Relaxed structures from a DFT study of a free-standing 0.68 nm thick (110) film of MoSi2 (I4/mmm); 3 atomic layers, with 5.6 O atoms/nm² adsorbed in an ordered layer on the top face

They can include metastable forms, forms that only their symmetry keeps from distorting, and reference structures, such as a clean host or a free molecule. Many lattices were held, and may come from another functional.

A film (3 Mo, 1 O and 6 Si atoms), relaxed in PBEsol:
10
Lattice="4.5187 0 0 2.2478 3.9199 0 0 0 19.5" pbc="T T F"
Si 2.295 1.326 7.4
Si 4.5 2.603 7.401
Mo 0.014 0.005 7.534
Si 1.124 0.649 9.646
Si 5.669 3.282 9.648
Mo 3.396 1.965 9.724
Si 2.3 1.335 11.927
Si 4.477 2.597 11.93
Mo 0.005 0.005 12.305
O 6.757 3.918 13.994

A film (3 Mo, 1 O and 6 Si atoms), relaxed in PBEsol:
10
Lattice="4.5187 0 0 2.2478 3.9199 0 0 0 19.5" pbc="T T F"
Si 2.178 1.382 7.52
Si 4.39 2.663 7.52
Mo 4.422 0.059 7.595
Si 1.001 0.723 9.746
Si 5.547 3.357 9.746
Mo 3.273 2.042 9.785
Mo 6.718 3.895 11.916
Si 2.218 1.252 12.016
Si 4.483 2.564 12.016
O 3.085 2.366 13.182

A film (3 Mo, 1 O and 6 Si atoms), relaxed in r2SCAN:
10
Lattice="4.5187 0 0 2.2478 3.9199 0 0 0 19.5" pbc="T T F"
Si 2.185 1.387 7.512
Si 4.382 2.66 7.512
Mo 4.421 0.061 7.587
Si 1.001 0.716 9.746
Si 5.553 3.353 9.746
Mo 3.276 2.037 9.785
Mo 6.708 3.912 11.929
Si 2.2 1.279 12.017
Si 4.469 2.593 12.017
O 3.121 2.305 13.191

A film (3 Mo, 1 O and 6 Si atoms), relaxed in PBEsol:
10
Lattice="4.5187 0 0 2.2478 3.9199 0 0 0 19.5" pbc="T T F"
Si 2.294 1.307 7.473
Si 4.506 2.593 7.494
Mo 2.271 3.911 7.552
Si 1.147 0.633 9.715
Mo 3.412 1.954 9.735
Si 5.679 3.257 9.703
Mo 2.289 3.896 11.864
Si 4.558 2.764 11.964
Si 2.314 1.395 12.078
O 5.253 1.53 13.069

A film (3 Mo, 1 O and 6 Si atoms), relaxed in r2SCAN:
10
Lattice="4.5187 0 0 2.2478 3.9199 0 0 0 19.5" pbc="T T F"
Si 2.303 1.311 7.469
Si 4.499 2.587 7.49
Mo 2.272 3.91 7.539
Si 1.144 0.631 9.715
Mo 3.413 1.952 9.732
Si 5.678 3.258 9.705
Mo 2.284 3.891 11.871
Si 4.552 2.761 11.973
Si 2.309 1.388 12.086
O 5.268 1.552 13.066
